Relaxed structures: Pm-3m SrTl(111) on P63/mmc Al5C3N(0001)

1 cell of SrTl(111) on 3 of Al5C3N(0001), with [1-10] along [1-100]; the film is strained by +0.9% and +0.9% in the plane and −0.1% along its normal. The learned potential PET-MAD placed the film on the substrate, for up to three pairs of terminations. DFT then relaxed up to 6 Å on each side of the interface, with the rest of the substrate held and the rest of the film rigid, and the same atoms of each slab alone.

The interface (30 Al, 18 C, 6 N, 5 Sr and 5 Tl atoms), relaxed in r2SCAN+rVV10:
64
Lattice="0 5.7543 0 -4.9834 -2.8772 0 0 0 44.8" pbc="T T F"
N -3.32 -0.003 6.876
N -4.981 2.874 6.876
N -1.659 2.874 6.876
Al -4.982 0.956 7.015
Al -1.66 0.956 7.015
Al -3.321 3.833 7.015
Al -3.321 -0.004 8.906
Al -4.982 2.873 8.906
Al -1.66 2.873 8.906
C -4.981 0.955 9.227
C -1.659 0.955 9.227
C -3.32 3.832 9.227
Al -3.322 -1.918 11.138
Al -1.661 0.959 11.138
Al 0 3.836 11.138
C -3.322 0 12.128
C 0 0 12.128
C -1.661 2.877 12.128
Al -1.661 -0.959 13.12
Al -3.322 1.918 13.12
Al 0 1.918 13.12
C -1.661 -0.959 15.035
C -3.322 1.918 15.035
C 0 1.918 15.035
Al -3.322 0 15.327
Al 0 0 15.327
Al -1.661 2.877 15.327
Al -1.661 -0.959 17.318
N -3.322 0 17.318
N 0 0 17.318
Al -3.322 1.918 17.318
Al 0 1.918 17.318
N -1.661 2.877 17.318
Al -3.322 0 19.308
Al 0 0 19.308
Al -1.661 2.877 19.308
C -1.661 -0.959 19.6
C -3.322 1.918 19.6
C 0 1.918 19.6
Al -4.977 -0.937 21.517
Al -3.347 1.912 21.517
Al -1.647 4.776 21.517
C -3.336 -0.003 22.512
C -4.978 2.865 22.511
C -1.657 2.887 22.512
Al -1.663 0.958 23.464
Al -3.324 3.834 23.494
Al -0.003 3.835 23.572
C -3.326 -1.92 25.417
C -1.665 0.957 25.362
C -0.004 3.834 25.56
Al -3.284 0.01 25.721
Al -0.037 0.03 25.725
Al -1.676 2.831 25.726
Tl -3.325 3.821 28.006
Sr -4.977 0.953 28.585
Tl -1.655 0.947 29.746
Sr -3.299 -1.899 31.118
Tl -4.962 0.98 32.121
Sr -1.628 0.989 33.353
Tl -3.288 -1.887 34.518
Sr -4.948 0.991 35.665
Tl -1.621 0.993 36.873
Sr -3.287 -1.885 37.935

The strained slab of Pm-3m SrTl(111) alone (5 Sr and 5 Tl atoms), relaxed in r2SCAN+rVV10:
10
Lattice="0 5.7543 0 -4.9834 -2.8772 0 0 0 24" pbc="T T F"
Tl -3.336 3.782 6.936
Sr -0.006 3.796 7.726
Tl -1.666 0.92 8.668
Sr -3.325 3.811 10.245
Tl -0.003 3.816 11.329
Sr -1.668 0.935 12.489
Tl -3.328 3.813 13.653
Sr -0.004 3.815 14.8
Tl -1.661 0.94 16.009
Sr -3.327 3.816 17.071

The interface (30 Al, 18 C, 6 N, 5 Sr and 5 Tl atoms), relaxed in r2SCAN+rVV10:
64
Lattice="0 5.7543 0 -4.9834 -2.8772 0 0 0 44.8" pbc="T T F"
N -3.32 -0.003 6.795
N -4.981 2.874 6.795
N -1.659 2.874 6.795
Al -4.982 0.956 6.934
Al -1.66 0.956 6.934
Al -3.321 3.833 6.934
Al -3.321 -0.004 8.825
Al -4.982 2.873 8.825
Al -1.66 2.873 8.825
C -4.981 0.955 9.145
C -1.659 0.955 9.145
C -3.32 3.832 9.145
Al -3.322 -1.918 11.057
Al -1.661 0.959 11.057
Al 0 3.836 11.057
C -3.322 0 12.047
C 0 0 12.047
C -1.661 2.877 12.047
Al -1.661 -0.959 13.038
Al -3.322 1.918 13.038
Al 0 1.918 13.038
C -1.661 -0.959 14.954
C -3.322 1.918 14.954
C 0 1.918 14.954
Al -3.322 0 15.246
Al 0 0 15.246
Al -1.661 2.877 15.246
Al -1.661 -0.959 17.236
N -3.322 0 17.236
N 0 0 17.236
Al -3.322 1.918 17.236
Al 0 1.918 17.236
N -1.661 2.877 17.236
Al -3.322 0 19.226
Al 0 0 19.226
Al -1.661 2.877 19.226
C -1.661 -0.959 19.518
C -3.322 1.918 19.518
C 0 1.918 19.518
Al -4.979 -0.988 21.433
Al -1.638 -0.941 21.433
Al -3.349 1.93 21.433
C -3.322 0 22.405
C -1.661 2.878 22.399
C 0 0 22.479
Al -1.763 1.034 23.427
Al -0.012 3.71 23.428
Al -3.206 3.888 23.43
Al 0 5.753 25.106
C -1.652 0.959 25.356
C -3.328 3.831 25.359
C -0.002 3.843 25.357
Al -3.321 0.002 25.678
Al -1.661 2.878 25.851
Sr -4.977 -2.857 27.93
Tl -1.656 2.891 29.047
Sr -3.31 0.02 30.266
Tl -4.973 -2.862 31.339
Sr -1.65 2.893 32.54
Tl -3.309 0.018 33.662
Sr -4.973 -2.862 34.803
Tl -1.642 2.894 36.337
Sr -3.302 0.018 37.283
Tl -4.958 -2.855 38.09

The strained slab of Pm-3m SrTl(111) alone (5 Sr and 5 Tl atoms), relaxed in r2SCAN+rVV10:
10
Lattice="0 5.7543 0 -4.9834 -2.8772 0 0 0 24" pbc="T T F"
Sr -4.976 -2.855 6.924
Tl -1.649 2.905 8.006
Sr -3.309 0.019 9.208
Tl -4.965 -2.859 10.342
Sr -1.649 2.893 11.562
Tl -3.31 0.018 12.648
Sr -4.973 -2.862 13.789
Tl -1.642 2.894 15.323
Sr -3.303 0.018 16.269
Tl -4.959 -2.855 17.076

The interface (30 Al, 18 C, 6 N, 5 Sr and 5 Tl atoms), relaxed in r2SCAN+rVV10:
64
Lattice="0 5.7543 0 -4.9834 -2.8772 0 0 0 44.8" pbc="T T F"
Al -3.323 -0.001 6.795
Al -1.662 2.876 6.795
Al -0.001 5.753 6.795
C -3.323 1.917 7.038
C -0.001 1.917 7.038
C -1.662 4.794 7.038
Al -4.98 -0.961 8.98
Al -3.319 1.916 8.98
Al -1.658 4.793 8.98
C -3.321 -0.002 9.986
C -4.983 2.875 9.986
C -1.66 2.875 9.986
Al -1.661 0.958 10.971
Al -3.322 3.835 10.971
Al 0 3.835 10.971
C -3.322 -1.918 12.885
C -1.661 0.959 12.885
C 0 3.836 12.885
Al -3.322 0 13.177
Al 0 0 13.177
Al -1.661 2.877 13.177
Al -3.322 -1.918 15.167
N -3.322 0 15.167
N 0 0 15.167
Al -1.661 0.959 15.167
N -1.661 2.877 15.167
Al 0 3.836 15.167
Al -3.322 0 17.157
Al 0 0 17.157
Al -1.661 2.877 17.157
C -3.322 -1.918 17.449
C -1.661 0.959 17.449
C 0 3.836 17.449
Al -3.322 -1.918 19.365
Al -1.661 0.959 19.365
Al 0 3.836 19.365
C -3.322 0 20.356
C 0 0 20.356
C -1.661 2.877 20.356
Al -4.98 -0.957 21.343
Al -1.667 -0.954 21.343
Al -3.325 1.913 21.343
C -4.981 -0.954 23.26
C -1.671 -0.955 23.26
C -3.325 1.911 23.26
Al -1.665 2.877 23.542
Al -3.326 0.001 23.568
Al -0.002 0.001 23.555
N -0.005 0.001 25.546
Al -3.342 1.933 25.474
Al -0.009 1.899 25.468
N -1.665 2.88 25.54
Al -1.646 4.803 25.462
N -3.326 -0.001 25.663
Tl -1.674 2.837 28.158
Sr -3.328 -0.024 28.633
Tl -0.003 5.734 29.801
Sr -1.642 2.894 31.247
Tl -3.301 0.021 32.224
Sr -4.957 -2.853 33.454
Tl -1.633 2.903 34.619
Sr -3.293 0.027 35.766
Tl -4.95 -2.848 36.974
Sr -1.632 2.905 38.036
